Relaxed structures from a DFT study of B2H6 adsorbed on bare NiAl(110)

They can include metastable forms and reference structures, such as a clean host or a free molecule. Learned potentials proposed many of the starting structures, and made any amorphous part.

A slab (32 Al, 2 B, 6 H and 32 Ni atoms), relaxed in r2SCAN+rVV10 with the first 32 atoms held:
72
Lattice="11.4299 0 0 -5.7149 8.0822 0 0 0 27" pbc="T T F"
Al 1.429 0 5
Al 4.286 0 5
Al 7.144 0 5
Al 10.001 0 5
Ni 0 2.021 5
Ni 2.857 2.021 5
Ni 5.715 2.021 5
Ni 8.572 2.021 5
Al -1.429 4.041 5
Al 1.429 4.041 5
Al 4.286 4.041 5
Al 7.144 4.041 5
Ni -2.857 6.062 5
Ni 0 6.062 5
Ni 2.857 6.062 5
Ni 5.715 6.062 5
Ni 0 0 7.021
Ni 2.857 0 7.021
Ni 5.715 0 7.021
Ni 8.572 0 7.021
Al -1.429 2.021 7.021
Al 1.429 2.021 7.021
Al 4.286 2.021 7.021
Al 7.144 2.021 7.021
Ni -2.857 4.041 7.021
Ni 0 4.041 7.021
Ni 2.857 4.041 7.021
Ni 5.715 4.041 7.021
Al -4.286 6.062 7.021
Al -1.429 6.062 7.021
Al 1.429 6.062 7.021
Al 4.286 6.062 7.021
Al 1.43 0 9.041
Al 4.286 0 9.043
Al 7.144 0 9.043
Al 10.001 0 9.041
Ni 0 2.021 9.012
Ni 2.858 2.021 9.013
Ni 5.715 2.02 9.015
Ni 8.573 2.021 9.014
Al -1.428 4.041 9.042
Al 1.429 4.042 9.042
Al 4.287 4.041 9.041
Al 7.144 4.041 9.041
Ni -2.857 6.061 9.013
Ni 0 6.062 9.015
Ni 2.858 6.061 9.013
Ni 5.715 6.061 9.012
Ni 2.854 -0.001 10.948
Ni 5.715 0 10.947
Ni 8.576 -0.001 10.947
Ni -2.857 4.04 10.946
Ni 0 4.042 10.946
Ni 2.858 4.041 10.945
Ni 5.715 4.04 10.945
Ni -5.714 8.081 10.945
Al -1.428 2.022 11.14
Al 1.429 2.023 11.139
Al 4.285 2.02 11.144
Al 7.144 2.02 11.144
Al -4.285 6.058 11.137
Al -1.429 6.062 11.143
Al 1.43 6.062 11.144
Al 4.286 6.059 11.141
H -5.663 8.021 13.721
H 4.612 6.577 14.576
B 0.889 0.076 14.727
H 9.797 0.498 14.725
H -4.008 7.296 14.665
B 4.909 7.726 14.674
H 1.194 1.224 14.813
H 5.745 7.872 15.684

A slab (32 Al, 2 B, 6 H and 32 Ni atoms), relaxed in r2SCAN+rVV10 with the first 32 atoms held:
72
Lattice="11.4299 0 0 -5.7149 8.0822 0 0 0 27" pbc="T T F"
Al 1.429 0 5
Al 4.286 0 5
Al 7.144 0 5
Al 10.001 0 5
Ni 0 2.021 5
Ni 2.857 2.021 5
Ni 5.715 2.021 5
Ni 8.572 2.021 5
Al -1.429 4.041 5
Al 1.429 4.041 5
Al 4.286 4.041 5
Al 7.144 4.041 5
Ni -2.857 6.062 5
Ni 0 6.062 5
Ni 2.857 6.062 5
Ni 5.715 6.062 5
Ni 0 0 7.021
Ni 2.857 0 7.021
Ni 5.715 0 7.021
Ni 8.572 0 7.021
Al -1.429 2.021 7.021
Al 1.429 2.021 7.021
Al 4.286 2.021 7.021
Al 7.144 2.021 7.021
Ni -2.857 4.041 7.021
Ni 0 4.041 7.021
Ni 2.857 4.041 7.021
Ni 5.715 4.041 7.021
Al -4.286 6.062 7.021
Al -1.429 6.062 7.021
Al 1.429 6.062 7.021
Al 4.286 6.062 7.021
Al 1.429 0 9.042
Al 4.286 0.001 9.042
Al 7.143 0.001 9.042
Al 10.002 0 9.042
Ni 0 2.021 9.012
Ni 2.858 2.02 9.013
Ni 5.715 2.021 9.015
Ni 8.572 2.021 9.014
Al -1.429 4.041 9.041
Al 1.429 4.041 9.041
Al 4.286 4.041 9.043
Al 7.144 4.041 9.043
Ni -2.858 6.062 9.014
Ni 0 6.062 9.012
Ni 2.858 6.062 9.013
Ni 5.715 6.062 9.015
Ni 0 -0.001 10.946
Ni 2.858 0 10.946
Ni 5.715 0.002 10.946
Ni 8.573 0.001 10.946
Ni -2.854 4.041 10.947
Ni 0 4.042 10.945
Ni 2.854 4.042 10.947
Ni 5.715 4.041 10.947
Al 1.429 2.018 11.139
Al 4.285 2.022 11.144
Al 7.145 2.022 11.144
Al 10.001 2.019 11.14
Al -4.285 6.061 11.144
Al -1.429 6.064 11.14
Al 1.429 6.065 11.139
Al 4.285 6.061 11.144
H 0.036 4.056 13.711
H -1.41 3.029 14.714
H 1.503 3.042 14.696
B -0.833 4.07 14.699
B 0.917 4.077 14.689
H -1.416 5.107 14.68
H 1.491 5.12 14.664
H 0.047 4.087 15.679

A slab (32 Al, 2 B, 6 H and 32 Ni atoms), relaxed in r2SCAN+rVV10 with the first 32 atoms held:
72
Lattice="11.4299 0 0 -5.7149 8.0822 0 0 0 27" pbc="T T F"
Al 1.429 0 5
Al 4.286 0 5
Al 7.144 0 5
Al 10.001 0 5
Ni 0 2.021 5
Ni 2.857 2.021 5
Ni 5.715 2.021 5
Ni 8.572 2.021 5
Al -1.429 4.041 5
Al 1.429 4.041 5
Al 4.286 4.041 5
Al 7.144 4.041 5
Ni -2.857 6.062 5
Ni 0 6.062 5
Ni 2.857 6.062 5
Ni 5.715 6.062 5
Ni 0 0 7.021
Ni 2.857 0 7.021
Ni 5.715 0 7.021
Ni 8.572 0 7.021
Al -1.429 2.021 7.021
Al 1.429 2.021 7.021
Al 4.286 2.021 7.021
Al 7.144 2.021 7.021
Ni -2.857 4.041 7.021
Ni 0 4.041 7.021
Ni 2.857 4.041 7.021
Ni 5.715 4.041 7.021
Al -4.286 6.062 7.021
Al -1.429 6.062 7.021
Al 1.429 6.062 7.021
Al 4.286 6.062 7.021
Al 4.29 0.013 9.007
Al 7.141 0 9.024
Ni 5.725 2.017 9.014
Ni 8.574 2.03 9.024
Al -1.415 4.038 9.045
Al 7.157 4.044 9.033
Ni -2.842 6.064 9.009
Ni 5.724 6.053 8.991
Al -4.288 8.077 9.023
Al 4.277 8.076 9.002
Ni 0.002 2.04 9.07
Ni 2.836 2.042 9.082
Al 1.417 4.042 9.066
Al 4.287 4.038 9.056
Ni -0.011 6.037 9.066
Ni 2.838 6.04 9.06
Ni 2.867 0.019 10.918
Ni 5.706 0.028 10.924
Ni 5.769 4.051 10.938
Ni 5.684 8.043 10.893
Ni 2.863 8.07 10.929
Ni -2.838 4.049 10.978
Ni 2.88 4.054 11.036
Al 4.321 2.026 11.125
Al 9.973 1.96 11.113
Al -4.28 6.081 11.131
Al -1.458 6.145 11.099
Al 1.389 6.145 11.137
Al 4.321 6.067 11.097
Al 1.406 1.933 11.17
Al 7.151 2.019 11.154
Ni 0.013 3.984 11.172
H -1.518 4.443 11.886
B 1.463 4.426 12.644
H 2.724 4.101 12.651
B 0.423 3.006 12.976
H 1.134 1.989 13.05
H 1.381 5.548 13.136
H -0.526 2.865 13.69
H 1.208 3.782 13.75

A slab (32 Al, 2 B, 6 H and 32 Ni atoms), relaxed in rev-vdW-DF2 with the first 32 atoms held:
72
Lattice="11.5225 0 0 -5.7612 8.1476 0 0 0 27.2187" pbc="T T F"
Al 1.441 0 5.04
Al 4.321 0 5.04
Al 7.202 0 5.04
Al 10.082 0 5.04
Ni 0 2.037 5.04
Ni 2.88 2.037 5.04
Ni 5.761 2.037 5.04
Ni 8.641 2.037 5.04
Al -1.441 4.074 5.04
Al 1.441 4.074 5.04
Al 4.321 4.074 5.04
Al 7.202 4.074 5.04
Ni -2.88 6.111 5.04
Ni 0 6.111 5.04
Ni 2.88 6.111 5.04
Ni 5.761 6.111 5.04
Ni 0 0 7.078
Ni 2.88 0 7.078
Ni 5.761 0 7.078
Ni 8.641 0 7.078
Al -1.441 2.037 7.078
Al 1.441 2.037 7.078
Al 4.321 2.037 7.078
Al 7.202 2.037 7.078
Ni -2.88 4.074 7.078
Ni 0 4.074 7.078
Ni 2.88 4.074 7.078
Ni 5.761 4.074 7.078
Al -4.321 6.111 7.078
Al -1.441 6.111 7.078
Al 1.441 6.111 7.078
Al 4.321 6.111 7.078
Al 1.44 0 9.095
Al 4.321 0.01 9.104
Al 7.201 0 9.093
Ni 2.878 2.04 9.084
Ni 5.764 2.043 9.083
Ni 0 2.058 9.113
Ni 8.641 2.059 9.103
Al -1.44 4.074 9.121
Al 4.321 4.074 9.111
Ni -2.881 6.09 9.114
Ni 0.001 6.089 9.103
Ni 2.877 6.105 9.083
Ni 5.764 6.108 9.084
Al 4.321 8.138 9.104
Al 1.42 4.072 9.159
Al 7.221 4.075 9.159
Ni 2.863 0.014 11.029
Ni 5.788 0.019 11.031
Ni 2.903 4.075 11.042
Ni 5.739 4.073 11.042
Ni -5.743 8.133 11.029
Ni 2.853 8.128 11.031
Al 10.076 1.92 11.148
Al -1.434 6.228 11.149
Al 1.456 2.025 11.223
Al 7.19 2.034 11.219
Ni -2.792 4.08 11.237
Ni -0.089 4.068 11.238
Al 1.451 6.113 11.22
Al 7.185 6.123 11.223
Al 4.318 2.031 11.252
Al 4.324 6.116 11.252
H -0.047 3.989 12.774
H -2.834 4.164 12.773
B -1.441 4.069 12.87
H -1.495 3.078 13.825
H -1.388 5.05 13.837
B -1.442 4.059 14.688
H -2.498 4.11 15.249
H -0.388 4 15.25

A slab (32 Al, 2 B, 6 H and 32 Ni atoms), relaxed in vdW-DF2 with the first 32 atoms held:
72
Lattice="11.7522 0 0 -5.8761 8.3101 0 0 0 27.7614" pbc="T T F"
Al 1.469 0 5.141
Al 4.407 0 5.141
Al 7.346 0 5.141
Al 10.283 0 5.141
Ni 0 2.078 5.141
Ni 2.938 2.078 5.141
Ni 5.876 2.078 5.141
Ni 8.814 2.078 5.141
Al -1.469 4.155 5.141
Al 1.469 4.155 5.141
Al 4.407 4.155 5.141
Al 7.346 4.155 5.141
Ni -2.938 6.233 5.141
Ni 0 6.233 5.141
Ni 2.938 6.233 5.141
Ni 5.876 6.233 5.141
Ni 0 0 7.219
Ni 2.938 0 7.219
Ni 5.876 0 7.219
Ni 8.814 0 7.219
Al -1.469 2.078 7.219
Al 1.469 2.078 7.219
Al 4.407 2.078 7.219
Al 7.346 2.078 7.219
Ni -2.938 4.155 7.219
Ni 0 4.155 7.219
Ni 2.938 4.155 7.219
Ni 5.876 4.155 7.219
Al -4.407 6.233 7.219
Al -1.469 6.233 7.219
Al 1.469 6.233 7.219
Al 4.407 6.233 7.219
Al 1.469 0 9.312
Al 4.407 0 9.312
Al 7.345 0 9.312
Al 10.283 0 9.311
Ni 0 2.078 9.25
Ni 2.939 2.077 9.252
Ni 5.876 2.078 9.253
Ni 8.814 2.078 9.252
Al -1.47 4.155 9.311
Al 1.47 4.155 9.31
Al 4.407 4.155 9.312
Al 7.345 4.155 9.312
Ni -2.938 6.233 9.252
Ni 0 6.233 9.25
Ni 2.938 6.233 9.252
Ni 5.876 6.232 9.253
Ni 2.938 0 11.279
Ni 5.876 0.001 11.279
Ni 8.814 0 11.279
Ni -2.937 4.155 11.279
Ni 0 4.155 11.278
Ni 2.937 4.155 11.279
Ni 5.876 4.155 11.28
Ni -5.876 8.309 11.279
Al 1.47 2.076 11.472
Al 4.406 2.078 11.479
Al 7.346 2.078 11.478
Al 10.283 2.076 11.473
Al -4.406 6.232 11.478
Al -1.469 6.234 11.473
Al 1.469 6.234 11.472
Al 4.406 6.232 11.478
H 0.033 4.14 14.344
H 1.03 2.623 15.264
H -1.035 2.709 15.32
B 0.022 3.242 15.305
B 0.097 5.01 15.328
H 1.154 5.541 15.302
H -0.91 5.63 15.357
H 0.084 4.112 16.293

A slab (32 Al, 2 B, 6 H and 32 Ni atoms), relaxed in RPBE with the first 32 atoms held:
72
Lattice="11.6665 0 0 -5.8332 8.2494 0 0 0 27.5589" pbc="T T F"
Al 1.459 0 5.104
Al 4.375 0 5.104
Al 7.292 0 5.104
Al 10.208 0 5.104
Ni 0 2.063 5.104
Ni 2.916 2.063 5.104
Ni 5.833 2.063 5.104
Ni 8.749 2.063 5.104
Al -1.459 4.125 5.104
Al 1.459 4.125 5.104
Al 4.375 4.125 5.104
Al 7.292 4.125 5.104
Ni -2.916 6.188 5.104
Ni 0 6.188 5.104
Ni 2.916 6.188 5.104
Ni 5.833 6.188 5.104
Ni 0 0 7.166
Ni 2.916 0 7.166
Ni 5.833 0 7.166
Ni 8.749 0 7.166
Al -1.459 2.063 7.166
Al 1.459 2.063 7.166
Al 4.375 2.063 7.166
Al 7.292 2.063 7.166
Ni -2.916 4.125 7.166
Ni 0 4.125 7.166
Ni 2.916 4.125 7.166
Ni 5.833 4.125 7.166
Al -4.375 6.188 7.166
Al -1.459 6.188 7.166
Al 1.459 6.188 7.166
Al 4.375 6.188 7.166
Al 1.456 0.003 9.214
Al 4.375 0.018 9.221
Al 7.294 0.003 9.212
Ni -0.002 2.083 9.215
Ni 2.909 2.07 9.194
Ni 5.841 2.073 9.193
Ni 8.752 2.084 9.204
Al -1.458 4.128 9.248
Al 4.375 4.126 9.231
Ni -2.917 6.171 9.222
Ni 0 6.17 9.211
Ni 2.913 6.183 9.192
Ni 5.836 6.185 9.192
Al 4.375 8.243 9.222
Al 1.435 4.127 9.284
Al 7.315 4.129 9.283
Ni 2.895 0.022 11.176
Ni 5.863 0.028 11.179
Ni 2.94 4.131 11.195
Ni 5.81 4.129 11.194
Ni -5.819 8.246 11.178
Ni 2.894 8.242 11.18
Al 10.203 1.969 11.275
Al 1.47 2.061 11.345
Al 7.286 2.071 11.341
Al 1.474 6.198 11.337
Al 7.271 6.205 11.342
Al -1.451 6.316 11.27
Al 4.372 2.062 11.368
Ni -2.821 4.148 11.405
Ni -0.094 4.136 11.407
Al 4.378 6.199 11.368
H -0.115 4.21 12.97
H -2.783 4.363 12.956
B -1.462 4.039 13.084
H -1.52 2.945 13.891
H -1.426 4.893 14.213
B -1.482 3.792 14.901
H -0.433 3.637 15.459
H -2.545 3.738 15.45

A slab (32 Al and 32 Ni atoms), relaxed in RPBE with the first 32 atoms held:
64
Lattice="11.6665 0 0 -5.8332 8.2494 0 0 0 27.5589" pbc="T T F"
Al 1.459 0 5.104
Al 4.375 0 5.104
Al 7.292 0 5.104
Al 10.208 0 5.104
Ni 0 2.063 5.104
Ni 2.916 2.063 5.104
Ni 5.833 2.063 5.104
Ni 8.749 2.063 5.104
Al -1.459 4.125 5.104
Al 1.459 4.125 5.104
Al 4.375 4.125 5.104
Al 7.292 4.125 5.104
Ni -2.916 6.188 5.104
Ni 0 6.188 5.104
Ni 2.916 6.188 5.104
Ni 5.833 6.188 5.104
Ni 0 0 7.166
Ni 2.916 0 7.166
Ni 5.833 0 7.166
Ni 8.749 0 7.166
Al -1.459 2.063 7.166
Al 1.459 2.063 7.166
Al 4.375 2.063 7.166
Al 7.292 2.063 7.166
Ni -2.916 4.125 7.166
Ni 0 4.125 7.166
Ni 2.916 4.125 7.166
Ni 5.833 4.125 7.166
Al -4.375 6.188 7.166
Al -1.459 6.188 7.166
Al 1.459 6.188 7.166
Al 4.375 6.188 7.166
Al 1.459 0 9.237
Al 4.375 0 9.237
Al 7.292 0 9.237
Al 10.208 0 9.237
Ni 0 2.063 9.196
Ni 2.915 2.062 9.197
Ni 5.833 2.063 9.197
Ni 8.751 2.063 9.197
Al -1.459 4.125 9.237
Al 1.459 4.125 9.237
Al 4.375 4.125 9.238
Al 7.292 4.125 9.237
Ni -2.916 6.186 9.196
Ni 0 6.186 9.196
Ni 2.916 6.188 9.196
Ni 5.833 6.188 9.196
Ni 0 0 11.193
Ni 2.916 -0.001 11.193
Ni 5.833 0 11.193
Ni 8.75 0 11.192
Ni -2.916 4.124 11.194
Ni 0.001 4.125 11.193
Ni 2.916 4.125 11.193
Ni 5.833 4.125 11.193
Al -1.458 2.063 11.364
Al 1.458 2.062 11.363
Al 4.375 2.063 11.363
Al 7.292 2.063 11.363
Al -4.375 6.186 11.363
Al -1.458 6.188 11.363
Al 1.459 6.188 11.363
Al 4.375 6.186 11.363

A slab (32 Al, 2 B, 6 H and 32 Ni atoms), relaxed in rev-vdW-DF2 with the first 32 atoms held:
72
Lattice="11.5225 0 0 -5.7612 8.1476 0 0 0 27.2187" pbc="T T F"
Al 1.441 0 5.04
Al 4.321 0 5.04
Al 7.202 0 5.04
Al 10.082 0 5.04
Ni 0 2.037 5.04
Ni 2.88 2.037 5.04
Ni 5.761 2.037 5.04
Ni 8.641 2.037 5.04
Al -1.441 4.074 5.04
Al 1.441 4.074 5.04
Al 4.321 4.074 5.04
Al 7.202 4.074 5.04
Ni -2.88 6.111 5.04
Ni 0 6.111 5.04
Ni 2.88 6.111 5.04
Ni 5.761 6.111 5.04
Ni 0 0 7.078
Ni 2.88 0 7.078
Ni 5.761 0 7.078
Ni 8.641 0 7.078
Al -1.441 2.037 7.078
Al 1.441 2.037 7.078
Al 4.321 2.037 7.078
Al 7.202 2.037 7.078
Ni -2.88 4.074 7.078
Ni 0 4.074 7.078
Ni 2.88 4.074 7.078
Ni 5.761 4.074 7.078
Al -4.321 6.111 7.078
Al -1.441 6.111 7.078
Al 1.441 6.111 7.078
Al 4.321 6.111 7.078
Al 4.324 0.016 9.081
Al 7.199 0.002 9.095
Ni 5.771 2.033 9.084
Ni 8.645 2.047 9.094
Ni 0.001 2.059 9.143
Al -1.426 4.07 9.122
Al 1.425 4.074 9.142
Al 4.322 4.069 9.131
Al 7.217 4.077 9.11
Ni -2.861 6.113 9.081
Ni -0.015 6.084 9.138
Ni 2.858 6.085 9.132
Ni 5.77 6.1 9.059
Al -4.323 8.14 9.095
Al 4.31 8.139 9.075
Ni 2.856 2.06 9.158
Ni 2.887 0.018 11.009
Ni 5.755 0.032 11.014
Ni 5.817 4.083 11.032
Ni 2.882 8.131 11.021
Ni 5.731 8.101 10.981
Ni -2.861 4.078 11.074
Ni 2.904 4.084 11.121
Al 4.355 2.042 11.228
Al 10.054 1.968 11.21
Al -4.314 6.128 11.232
Al 4.354 6.112 11.198
Al -1.469 6.201 11.196
Al 1.395 6.195 11.224
Al 1.416 1.941 11.261
Al 7.21 2.035 11.258
Ni 0.018 4.005 11.268
H -1.524 4.5 11.982
H 2.734 4.15 12.76
B 1.471 4.457 12.755
B 0.436 3.031 13.087
H 1.142 2.003 13.16
H 1.374 5.583 13.249
H -0.532 2.894 13.788
H 1.22 3.804 13.868

A slab (32 Al, 2 B, 6 H and 32 Ni atoms), relaxed in vdW-DF2 with the first 32 atoms held:
72
Lattice="11.7522 0 0 -5.8761 8.3101 0 0 0 27.7614" pbc="T T F"
Al 1.469 0 5.141
Al 4.407 0 5.141
Al 7.346 0 5.141
Al 10.283 0 5.141
Ni 0 2.078 5.141
Ni 2.938 2.078 5.141
Ni 5.876 2.078 5.141
Ni 8.814 2.078 5.141
Al -1.469 4.155 5.141
Al 1.469 4.155 5.141
Al 4.407 4.155 5.141
Al 7.346 4.155 5.141
Ni -2.938 6.233 5.141
Ni 0 6.233 5.141
Ni 2.938 6.233 5.141
Ni 5.876 6.233 5.141
Ni 0 0 7.219
Ni 2.938 0 7.219
Ni 5.876 0 7.219
Ni 8.814 0 7.219
Al -1.469 2.078 7.219
Al 1.469 2.078 7.219
Al 4.407 2.078 7.219
Al 7.346 2.078 7.219
Ni -2.938 4.155 7.219
Ni 0 4.155 7.219
Ni 2.938 4.155 7.219
Ni 5.876 4.155 7.219
Al -4.407 6.233 7.219
Al -1.469 6.233 7.219
Al 1.469 6.233 7.219
Al 4.407 6.233 7.219
Ni 5.884 6.218 9.224
Al 4.411 0.025 9.271
Al 7.341 0.008 9.279
Ni 0.008 2.106 9.317
Ni 2.905 2.102 9.333
Ni 5.883 2.08 9.253
Ni 8.818 2.097 9.258
Al -1.446 4.149 9.325
Al 4.405 4.149 9.33
Al 7.367 4.161 9.314
Ni -2.906 6.234 9.258
Ni -0.028 6.201 9.308
Ni 2.914 6.204 9.292
Al -4.409 8.296 9.276
Al 4.392 8.301 9.26
Al 1.452 4.156 9.352
Ni 2.936 0.022 11.24
Ni 5.846 8.256 11.204
Ni 5.875 0.039 11.25
Ni -2.902 4.155 11.33
Ni 5.93 4.165 11.275
Ni 2.927 8.287 11.252
Al 10.245 1.993 11.405
Ni 2.976 4.195 11.367
Al 4.447 6.242 11.425
Al -1.5 6.349 11.429
Al 1.413 6.317 11.412
Al 1.432 1.959 11.499
Al 4.439 2.087 11.458
Al 7.356 2.082 11.494
Al -4.405 6.25 11.459
Ni 0.083 4.062 11.568
H -1.576 4.736 12.236
H 2.731 4.325 13.087
B 1.498 4.539 13.181
H 1.185 2.036 13.438
B 0.521 3.069 13.444
H 1.315 5.619 13.676
H -0.478 2.934 14.073
H 1.305 3.781 14.234

A slab (32 Al, 2 B, 6 H and 32 Ni atoms), relaxed in RPBE with the first 32 atoms held:
72
Lattice="11.6665 0 0 -5.8332 8.2494 0 0 0 27.5589" pbc="T T F"
Al 1.459 0 5.104
Al 4.375 0 5.104
Al 7.292 0 5.104
Al 10.208 0 5.104
Ni 0 2.063 5.104
Ni 2.916 2.063 5.104
Ni 5.833 2.063 5.104
Ni 8.749 2.063 5.104
Al -1.459 4.125 5.104
Al 1.459 4.125 5.104
Al 4.375 4.125 5.104
Al 7.292 4.125 5.104
Ni -2.916 6.188 5.104
Ni 0 6.188 5.104
Ni 2.916 6.188 5.104
Ni 5.833 6.188 5.104
Ni 0 0 7.166
Ni 2.916 0 7.166
Ni 5.833 0 7.166
Ni 8.749 0 7.166
Al -1.459 2.063 7.166
Al 1.459 2.063 7.166
Al 4.375 2.063 7.166
Al 7.292 2.063 7.166
Ni -2.916 4.125 7.166
Ni 0 4.125 7.166
Ni 2.916 4.125 7.166
Ni 5.833 4.125 7.166
Al -4.375 6.188 7.166
Al -1.459 6.188 7.166
Al 1.459 6.188 7.166
Al 4.375 6.188 7.166
Al 4.378 0.018 9.2
Al 7.29 0.002 9.214
Ni 5.844 2.06 9.193
Ni 8.755 2.074 9.204
Al -1.443 4.122 9.238
Al 4.377 4.121 9.249
Al 7.309 4.128 9.229
Ni -2.896 6.19 9.189
Ni -0.014 6.163 9.243
Ni 2.892 6.161 9.242
Ni 5.843 6.178 9.17
Al -4.377 8.243 9.213
Al 4.364 8.241 9.195
Ni 0.003 2.084 9.254
Ni 2.888 2.088 9.271
Al 1.441 4.126 9.26
Ni 5.805 8.205 11.131
Ni 2.923 0.021 11.158
Ni 5.827 0.027 11.164
Ni -2.889 4.131 11.225
Ni 5.892 4.134 11.181
Ni 2.917 8.231 11.171
Al 10.181 1.996 11.334
Al 4.411 2.069 11.344
Ni 2.937 4.14 11.27
Al -4.366 6.205 11.347
Al 4.41 6.189 11.316
Al -1.487 6.272 11.317
Al 1.429 1.977 11.4
Al 7.301 2.061 11.373
Ni 0.016 4.061 11.434
Al 1.412 6.26 11.354
H -1.543 4.569 12.136
H 2.765 4.214 12.921
B 1.497 4.51 12.927
H 1.164 2.037 13.323
B 0.462 3.07 13.261
H 1.397 5.627 13.436
H -0.498 2.937 13.973
H 1.262 3.834 14.036
